Relaxed surfaces of Sc4SSe3Cl4 (P21/m)

Miller indices refer to the conventional cell with roughly a = 21.1 Å, b = 3.7 Å, c = 7.5 Å, beta = 90.1°. A slab's termination, or an adsorbate's site, needn't be the most stable one. Unless it was free, the lattice is the bulk crystal's, which may come from another functional.

A (001) slab (16 Cl, 4 S, 16 Sc and 12 Se atoms), relaxed in r2SCAN+D4:
48
Lattice="3.7313 0 0 0 21.1413 0 0 0 27.8847" pbc="T T F"
Cl 0.933 14.536 7.425
Cl 0.933 19.999 7.436
Cl 0.933 3.778 7.539
Cl 0.933 9.19 7.466
Sc 2.798 9.197 9.137
Sc 2.798 14.552 9.096
Sc 2.798 19.915 9.114
Sc 2.798 3.83 9.209
Se 2.798 17.234 9.249
Se 2.798 11.881 9.319
Se 2.798 6.521 9.358
S 2.798 1.287 9.525
S 0.933 19.823 10.904
Se 0.933 14.581 11.041
Se 0.933 9.221 11.081
Se 0.933 3.877 11.153
Sc 0.933 17.273 11.195
Sc 0.933 1.203 11.309
Sc 0.933 6.552 11.303
Sc 0.933 11.904 11.261
Cl 2.798 11.899 12.93
Cl 2.798 17.3 12.864
Cl 2.798 1.173 12.983
Cl 2.798 6.553 12.974
Cl 0.933 14.524 14.911
Cl 0.933 19.904 14.901
Cl 0.933 3.778 15.021
Cl 0.933 9.178 14.954
Sc 2.798 9.174 16.624
Sc 2.798 14.526 16.581
Sc 2.798 19.875 16.576
Sc 2.798 3.805 16.69
Se 2.798 17.2 16.732
Se 2.798 6.496 16.843
Se 2.798 11.856 16.803
S 2.798 1.255 16.98
S 0.933 19.79 18.36
Se 0.933 14.556 18.527
Se 0.933 3.843 18.636
Se 0.933 9.197 18.566
Sc 0.933 11.881 18.747
Sc 0.933 17.247 18.675
Sc 0.933 1.162 18.771
Sc 0.933 6.525 18.789
Cl 2.798 17.3 20.346
Cl 2.798 1.078 20.449
Cl 2.798 11.887 20.418
Cl 2.798 6.542 20.46

A (10-2) slab (24 Cl, 6 S, 24 Sc and 18 Se atoms), relaxed in r2SCAN+D4:
72
Lattice="3.7313 0 0 0 42.9577 0 0 0 29.966" pbc="T T F"
Cl 0.933 35.635 7.491
Cl 0.933 41.018 8.392
Se 2.798 32.663 8.937
Sc 2.798 35.293 9.112
Cl 0.933 2.908 9.335
Se 2.798 37.977 9.736
Sc 2.798 40.639 10.027
Cl 0.933 8.233 10.166
Sc 0.933 32.576 10.772
S 2.798 0.109 10.86
Sc 2.798 2.663 10.988
Cl 0.933 13.523 11.009
Se 0.933 35.107 11.101
Se 2.798 5.293 11.593
Sc 0.933 37.742 11.657
Sc 2.798 7.965 11.815
S 0.933 40.28 11.784
Cl 0.933 18.954 12.025
Cl 2.798 31.758 12.287
Se 2.798 10.583 12.43
Sc 0.933 42.689 12.605
Sc 2.798 13.256 12.658
Se 0.933 2.39 12.916
Cl 0.933 23.708 13.114
Se 2.798 15.873 13.273
Cl 2.798 37.466 13.309
Sc 0.933 4.997 13.513
Se 0.933 7.668 13.739
Sc 2.798 18.529 13.653
Cl 0.933 28.963 13.961
Cl 2.798 42.35 14.245
Sc 0.933 10.276 14.349
Se 0.933 12.948 14.577
S 2.798 20.904 14.58
Sc 2.798 23.447 14.765
Cl 0.933 34.262 14.797
Cl 2.798 4.74 15.169
Sc 0.933 15.554 15.201
S 0.933 18.098 15.386
Se 2.798 26.054 15.389
Sc 2.798 28.726 15.617
Cl 0.933 39.609 15.721
Cl 2.798 10.038 16.005
Se 2.798 31.333 16.227
Sc 0.933 20.473 16.313
Sc 2.798 34.004 16.453
Cl 0.933 1.535 16.657
Se 0.933 23.129 16.693
Cl 2.798 15.294 16.852
Se 2.798 36.611 17.05
Sc 0.933 25.745 17.308
Sc 2.798 39.27 17.361
Se 0.933 28.419 17.536
Cl 0.933 7.244 17.679
Cl 2.798 20.048 17.941
Sc 0.933 31.036 18.151
S 2.798 41.68 18.182
Sc 2.798 1.26 18.308
Se 0.933 33.708 18.373
Se 2.798 3.894 18.865
Cl 2.798 25.479 18.957
Sc 0.933 36.339 18.978
S 0.933 38.892 19.106
Sc 2.798 6.425 19.194
Cl 2.798 30.769 19.8
Sc 0.933 41.32 19.939
Se 0.933 1.024 20.23
Cl 2.798 36.093 20.631
Sc 0.933 3.708 20.854
Se 0.933 6.338 21.029
Cl 2.798 40.942 21.574
Cl 2.798 3.366 22.475

A (102) slab (24 Cl, 6 S, 24 Sc and 18 Se atoms), relaxed in r2SCAN+D4:
72
Lattice="3.7313 0 0 0 42.9157 0 0 0 30.8533" pbc="T T F"
Cl 0.933 32.493 7.553
Cl 0.933 26.618 8.425
Cl 0.933 21.766 9.221
Sc 2.798 32.157 9.246
Se 2.798 29.64 9.709
Sc 2.798 26.952 10.069
Cl 0.933 16.394 10.183
S 2.798 24.526 10.835
Sc 2.798 21.98 10.889
Se 0.933 32.651 11.013
Cl 0.933 11.131 11.197
Se 2.798 19.373 11.497
Sc 0.933 30.099 11.661
Sc 2.798 16.707 11.825
Se 0.933 27.381 11.951
Cl 0.933 5.866 12.218
Se 2.798 14.117 12.518
Sc 0.933 24.783 12.604
S 0.933 22.22 12.665
Cl 0.933 1.016 12.845
Sc 2.798 11.452 12.837
Cl 2.798 30.291 13.306
Sc 0.933 19.765 13.404
Se 2.798 8.859 13.539
Se 0.933 17.085 13.731
Cl 0.933 38.483 13.765
Sc 2.798 6.191 13.857
Cl 2.798 25.043 14.258
Sc 0.933 14.493 14.427
Sc 2.798 1.184 14.518
S 2.798 3.735 14.56
Se 0.933 11.82 14.745
Cl 0.933 33.242 14.79
Cl 2.798 20.082 15.042
Se 2.798 41.471 15.079
Sc 0.933 9.229 15.445
Sc 2.798 38.799 15.409
Se 0.933 6.557 15.774
Cl 0.933 27.946 15.812
Cl 2.798 14.786 16.063
Se 2.798 36.208 16.108
S 0.933 1.377 16.293
Sc 0.933 3.929 16.335
Sc 2.798 33.535 16.426
Cl 0.933 22.985 16.595
Sc 0.933 41.837 16.997
Cl 2.798 9.545 17.088
Se 2.798 30.943 17.122
Se 0.933 39.169 17.315
Sc 2.798 28.263 17.449
Cl 0.933 17.737 17.547
Cl 2.798 4.096 18.009
Sc 0.933 36.576 18.016
Sc 2.798 23.245 18.25
S 2.798 25.808 18.188
Se 0.933 33.911 18.335
Cl 2.798 42.162 18.635
Se 2.798 20.647 18.903
Sc 0.933 31.321 19.028
Sc 2.798 17.93 19.192
Se 0.933 28.655 19.356
Cl 2.798 36.897 19.656
Se 2.798 15.377 19.84
S 0.933 23.502 20.018
Sc 0.933 26.048 19.964
Cl 2.798 31.634 20.671
Sc 0.933 21.076 20.785
Se 0.933 18.388 21.145
Sc 0.933 15.871 21.608
Cl 2.798 26.263 21.632
Cl 2.798 21.41 22.428
Cl 2.798 15.535 23.3

A (10-1) slab (16 Cl, 4 S, 16 Sc and 12 Se atoms), relaxed in r2SCAN+D4:
48
Lattice="3.7313 0 0 0 22.4411 0 0 0 31.5073" pbc="T T F"
Cl 0.933 14.663 7.457
Se 2.798 11.489 8.377
Sc 2.798 14.05 8.996
Cl 0.933 19.81 9.255
Se 2.798 16.587 10.067
Sc 0.933 11.092 10.171
Sc 2.798 19.16 10.803
Se 0.933 13.53 10.925
Cl 0.933 1.986 11.01
Cl 2.798 10.039 11.53
Sc 0.933 16.03 11.922
S 2.798 21.41 12.035
S 0.933 18.509 12.475
Sc 2.798 1.459 12.598
Cl 0.933 7.045 12.722
Cl 2.798 15.486 13.505
Se 2.798 3.942 13.646
Sc 0.933 20.742 13.691
Sc 2.798 6.534 14.315
Cl 0.933 12.131 14.431
Se 0.933 0.864 14.451
Se 2.798 9.007 15.347
Cl 2.798 20.142 15.254
Sc 0.933 3.328 15.487
Sc 2.798 11.6 16.02
Se 0.933 5.921 16.16
Cl 0.933 17.227 16.253
Cl 2.798 2.797 17.077
Se 2.798 14.064 17.056
Sc 0.933 8.394 17.193
Sc 2.798 16.627 17.816
Se 0.933 10.986 17.862
Cl 0.933 21.883 18.002
Cl 2.798 7.883 18.785
Sc 0.933 13.469 18.91
S 2.798 18.86 19.033
S 0.933 15.959 19.472
Sc 2.798 21.339 19.586
Cl 0.933 4.889 19.977
Cl 2.798 12.942 20.497
Se 2.798 1.398 20.583
Sc 0.933 18.209 20.704
Sc 2.798 3.836 21.337
Se 0.933 20.782 21.44
Cl 2.798 17.559 22.252
Sc 0.933 0.878 22.511
Se 0.933 3.439 23.13
Cl 2.798 0.265 24.05
